Relaxed point defects in Na2NiAl22Mg2Ti2O41 (C2/m)

Each is one defect in a periodic cell, named by the atoms that it adds and removes. Nearby atoms may have rearranged, and its site needn't be the most stable one. Unless it was free, the lattice is the bulk crystal's, which may come from another functional.

One interstitial He atom (Al88HeMg8Na8Ni4O164Ti8), relaxed in r2SCAN with the lattice free:
281
Lattice="0.0003 -11.2792 -0.0163 -9.7725 -16.9186 -0.0289 3.2406 16.8826 -25.0093" pbc="T T T"
O -4.803 -5.675 -24.093
O -4.803 -0.036 -24.085
O 0.084 2.784 -24.079
O 0.084 8.424 -24.071
O -4.863 -8.496 -23.906
O -4.863 -2.856 -23.897
O 0.023 -0.036 -23.891
O 0.023 5.603 -23.883
O -2.583 -4.229 -23.84
O -2.582 -1.484 -23.836
O -2.583 1.411 -23.832
O -2.583 4.156 -23.828
O 2.304 4.231 -23.825
O 2.303 6.976 -23.822
O 2.303 9.871 -23.817
O 2.304 12.616 -23.814
Al -6.575 -8.496 -23.266
Al -6.575 -2.856 -23.258
Al -1.689 -0.037 -23.252
Al -1.689 5.603 -23.244
Al -3.277 -2.858 -22.648
Al -3.278 2.781 -22.641
Al 1.608 5.602 -22.633
Al 1.609 11.242 -22.625
Mg -4.899 -5.678 -22.078
Mg -4.9 -0.039 -22.069
Mg -0.013 2.781 -22.063
Mg -0.013 8.421 -22.054
O -6.732 -11.317 -21.528
O -6.543 -8.499 -21.487
O -4.004 -7.266 -21.508
O -6.732 -5.679 -21.52
O -4.003 -4.092 -21.502
O -6.541 -2.858 -21.479
O -1.845 -2.86 -21.513
O -4.002 -1.626 -21.498
O -1.655 -0.04 -21.473
O 0.883 1.193 -21.492
O -4.004 1.547 -21.495
O -1.845 2.78 -21.507
O 0.883 4.367 -21.488
O -1.656 5.6 -21.464
O 0.882 6.833 -21.484
O 0.883 10.007 -21.479
Al -4.916 -8.5 -20.361
Al -2.468 -4.273 -20.354
Al -4.915 -2.86 -20.351
Al -2.466 -1.45 -20.349
Al -0.029 -0.043 -20.344
Al -2.468 1.367 -20.347
Al -2.469 4.19 -20.343
Al 2.418 4.188 -20.339
Al -0.03 5.598 -20.336
Al 2.416 7.012 -20.334
Al 2.416 9.826 -20.33
Al 2.418 12.651 -20.328
O -5.728 -9.912 -19.482
O -5.73 -7.09 -19.479
O -3.288 -5.683 -19.479
O -5.728 -4.273 -19.474
O -0.841 -1.455 -19.466
O -5.727 -1.448 -19.471
O -3.286 -0.041 -19.47
O -0.841 1.368 -19.465
O 1.6 2.778 -19.463
O -0.843 4.184 -19.461
O -0.843 7.007 -19.452
O 1.597 8.417 -19.453
O -3.279 -2.863 -19.353
O -3.282 2.776 -19.346
O 1.604 5.598 -19.338
O 1.606 11.238 -19.33
Ti -4.911 -11.32 -18.492
Ti -4.915 -5.684 -18.484
Ti -0.03 -2.869 -18.468
Ti -0.027 2.774 -18.469
Al -3.282 -8.503 -17.55
Al -3.28 -2.864 -17.541
Al 1.604 -0.043 -17.535
Al 1.602 5.598 -17.527
O -6.445 -11.33 -17.11
O -4.144 -9.993 -17.087
O -4.151 -7.012 -17.106
O -6.447 -5.684 -17.084
O -4.135 -4.364 -17.095
O -1.56 -2.853 -17.077
O 0.741 -1.535 -17.088
O -4.152 -1.374 -17.096
O 0.741 1.447 -17.073
O -1.557 2.771 -17.089
O 0.728 4.109 -17.08
O 0.75 7.092 -17.063
O -6.56 -14.175 -16.776
O -6.527 -8.509 -16.754
O -1.634 -5.646 -16.748
O -1.668 -0.033 -16.739
Al -5.754 -12.78 -15.884
Al -3.241 -5.669 -15.859
Al -5.746 -9.885 -15.834
Al -5.741 -7.134 -15.837
Al -5.758 -4.251 -15.827
Al -0.86 -4.307 -15.779
Al -0.864 -1.418 -15.839
Al -3.249 -0.046 -15.817
Al -0.868 1.333 -15.822
Al 1.639 2.76 -15.813
Al -0.849 4.229 -15.845
Al 1.646 8.412 -15.823
O -4.921 -11.34 -15.033
O -4.906 -5.691 -15.022
O -0.019 -2.854 -15.01
O -0.034 2.777 -15.007
O -7.35 -12.754 -14.891
O -7.341 -7.111 -14.851
O -2.471 -7.099 -14.934
O -4.932 -2.871 -14.877
O -7.347 -15.54 -14.791
O -7.353 -9.898 -14.843
O -4.934 -8.517 -14.805
O -2.471 -4.299 -14.786
O -2.456 -1.445 -14.83
O -0.047 -0.041 -14.839
O -2.468 1.34 -14.786
O -0.047 5.581 -14.772
Al -3.273 -8.485 -14.235
Al -3.307 -2.854 -14.217
Al 1.59 -0.068 -14.205
Al 1.622 5.579 -14.204
Na -6.453 -14 -13.093
Na -6.555 -8.495 -13.088
Na -1.812 -5.97 -13.079
Na -1.629 -0.056 -13.072
O -7.956 -11.429 -12.541
O -3.131 -8.221 -12.548
He -0.846 -4.231 -12.531
O -3.486 -2.72 -12.526
O 1.472 -0.264 -12.507
Na -4.953 -11.409 -11.992
Na -4.85 -5.632 -11.979
Na 0.178 -2.526 -11.979
Na 0.007 2.856 -11.964
Al -3.236 -8.423 -10.85
Al -8.146 -16.925 -10.849
Al -8.115 -11.279 -10.849
Al -3.271 -2.795 -10.836
O -6.484 -16.894 -10.282
O -4.071 -9.87 -10.293
O 0.824 -4.193 -10.271
O -1.601 -2.794 -10.271
O -4.068 -12.657 -10.194
O -6.486 -11.261 -10.198
O -1.598 -8.45 -10.22
O -4.077 -7.02 -10.213
O -4.066 -4.233 -10.218
O 0.823 1.448 -10.25
O 0.81 4.232 -10.2
O 0.825 -1.394 -10.122
O -6.499 -14.071 -10.05
O -6.513 -8.44 -10.047
O -1.628 -5.639 -10.044
O -1.612 0.011 -10.033
Al -0.788 -4.186 -9.278
Al -8.178 -19.742 -9.225
Al -5.673 -15.526 -9.249
Al -8.17 -14.085 -9.245
Al -5.666 -12.63 -9.202
Al -3.285 -11.252 -9.242
Al -5.662 -9.881 -9.244
Al -0.783 -7.075 -9.214
Al -5.678 -6.997 -9.231
Al -3.293 -5.626 -9.212
Al -0.798 -1.443 -9.197
Al -0.779 1.454 -9.218
O -4.861 -11.236 -8.311
O -4.895 -5.623 -8.311
O -0.014 -2.846 -8.309
O 0.019 2.819 -8.297
O -7.269 -18.4 -7.978
O -7.275 -15.418 -7.996
O -4.974 -14.081 -7.973
O -7.267 -12.757 -7.971
O -2.389 -9.939 -7.984
O -7.285 -9.769 -7.975
O -4.973 -8.449 -7.983
O -2.388 -6.957 -7.966
O -0.087 -5.639 -7.977
O -2.397 -4.306 -7.975
O -2.376 -1.322 -7.96
O -0.091 0.015 -7.95
Al -8.137 -16.908 -7.534
Al -8.14 -11.267 -7.526
Al -3.252 -8.45 -7.521
Al -3.249 -2.811 -7.512
Ti -6.506 -14.091 -6.591
Ti -6.504 -8.448 -6.584
Ti -1.615 -5.623 -6.586
Ti -1.618 0.012 -6.57
O -8.139 -22.548 -5.731
O -8.137 -16.908 -5.722
O -3.25 -14.09 -5.717
O -3.253 -8.452 -5.709
O -8.131 -19.728 -5.605
O -5.689 -18.322 -5.605
O -5.69 -15.499 -5.602
O -8.133 -14.09 -5.598
O -5.692 -12.684 -5.596
O -3.246 -11.271 -5.592
O -5.691 -9.859 -5.594
O -0.805 -9.861 -5.591
O -0.805 -7.037 -5.589
O -3.244 -5.63 -5.585
O -0.803 -4.22 -5.586
O -0.803 -1.397 -5.578
Al -8.952 -23.961 -4.735
Al -8.95 -21.138 -4.73
Al -8.95 -18.321 -4.725
Al -6.502 -16.911 -4.723
Al -8.951 -15.499 -4.721
Al -4.062 -15.504 -4.72
Al -4.064 -12.68 -4.716
Al -6.504 -11.272 -4.716
Al -4.065 -9.864 -4.711
Al -1.617 -8.45 -4.711
Al -4.063 -7.039 -4.708
Al -1.616 -2.811 -4.702
O -7.415 -21.319 -3.581
O -7.415 -18.145 -3.576
O -4.876 -16.912 -3.597
O -7.415 -15.679 -3.573
O -4.687 -14.094 -3.556
O -2.529 -12.859 -3.567
O -7.417 -12.506 -3.569
O -4.878 -11.273 -3.589
O -2.529 -9.686 -3.563
O 0.009 -8.452 -3.582
O -2.529 -7.22 -3.559
O -2.528 -4.046 -3.555
O 0.009 -2.813 -3.574
O -4.687 -8.453 -3.548
O 0.198 -5.632 -3.541
O 0.199 0.007 -3.532
Mg -6.519 -19.733 -3.006
Mg -6.519 -14.093 -2.998
Mg -1.633 -11.273 -2.992
Mg -1.634 -5.634 -2.984
Al -8.142 -22.553 -2.436
Al -8.141 -16.913 -2.427
Al -3.255 -14.094 -2.421
Al -3.255 -8.455 -2.413
Al -4.844 -16.915 -1.818
Al -4.844 -11.275 -1.809
Al 0.042 -8.455 -1.803
Al 0.042 -2.816 -1.795
O -8.836 -23.927 -1.248
O -8.836 -21.182 -1.244
O -8.836 -18.288 -1.239
O -6.555 -16.915 -1.178
O -8.836 -15.543 -1.235
O -3.95 -15.468 -1.233
O -3.95 -12.723 -1.23
O -6.556 -11.276 -1.17
O -3.95 -9.829 -1.225
O -1.669 -8.456 -1.164
O -3.95 -7.084 -1.221
O -1.669 -2.816 -1.156
O -6.616 -19.735 -0.991
O -6.616 -14.096 -0.983
O -1.73 -11.276 -0.976
O -1.73 -5.637 -0.968
Al -7.33 -23.966 -0.042
Al -7.33 -21.147 -0.037
Al -7.33 -18.327 -0.033
Al -7.33 -15.507 -0.029
Ni -4.887 -14.097 -0.026
Al -2.443 -12.687 -0.023
Ni 0 -11.278 -0.02
Al -2.444 -9.868 -0.019
Ni -4.887 -8.458 -0.018
Al -2.444 -7.048 -0.015
Ni 0 -5.638 -0.012
Al -2.444 -4.228 -0.011
